Relaxed crystal structures

NaAg3In2 (P6mm), relaxed in r2SCAN:
{"group": "P6mm", "cell": {"a": 5.763, "c": 4.646}, "sites": [["Na", "1a", 0, 0, 0], ["Ag", "3c", 0.5, 0, 0.4693], ["In", "2b", "1/3", "2/3", 0.9689]]}

NaAuIn2 (Cmcm), relaxed in r2SCAN:
{"group": "Cmcm", "cell": {"a": 4.493, "b": 10.38, "c": 7.93}, "sites": [["Na", "4c", 0, 0.0688, 0.25], ["Au", "4c", 0, 0.783, 0.25], ["In", "8f", 0, 0.36, 0.0525]]}

NaAu4In4 (I4/m), relaxed in r2SCAN:
{"group": "I4/m", "cell": {"a": 9.366, "c": 5.297}, "sites": [["Na", "2a", 0, 0, 0], ["Au", "8h", 0.1724, 0.3159, 0], ["In", "8h", 0.1218, 0.6142, 0]]}

NaInSn (R-3), relaxed in r2SCAN:
{"group": "R-3", "cell": {"a": 20.038, "c": 4.77}, "sites": [["Na", "18f", 0.1554, 0.0804, 0.7506], ["In", "18f", 0.2589, 0.0524, 0.2475], ["Sn", "18f", 0.2487, 0.2003, 0.2511]]}

NaInSn (P3112), relaxed in r2SCAN:
{"group": "P3_112", "cell": {"a": 6.751, "c": 6.451}, "sites": [["Na", "3a", 0.8602, 0.1398, "1/3"], ["Sn", "3a", 0.2336, 0.7664, "1/3"], ["In", "3b", 0.7662, 0.2338, "5/6"]]}

NaInSn (P3112), no spin, relaxed in r2SCAN:
{"group": "P3_112", "cell": {"a": 6.708, "c": 6.514}, "sites": [["Na", "3a", 0.8599, 0.1401, "1/3"], ["In", "3a", 0.2436, 0.7564, "1/3"], ["Sn", "3b", 0.7759, 0.2241, "5/6"]]}

NaIn2Sb (P212121), relaxed in r2SCAN:
{"group": "P2_12_12_1", "cell": {"a": 6.657, "b": 11.387, "c": 6.372}, "sites": [["Na", "4a", 0.3856, 0.0671, 0.6108], ["Sb", "4a", 0.8801, 0.1249, 0.4365], ["In", "4a", 0.223, 0.2332, 0.2154], ["In", "4a", 0.9175, 0.8894, 0.6045]]}
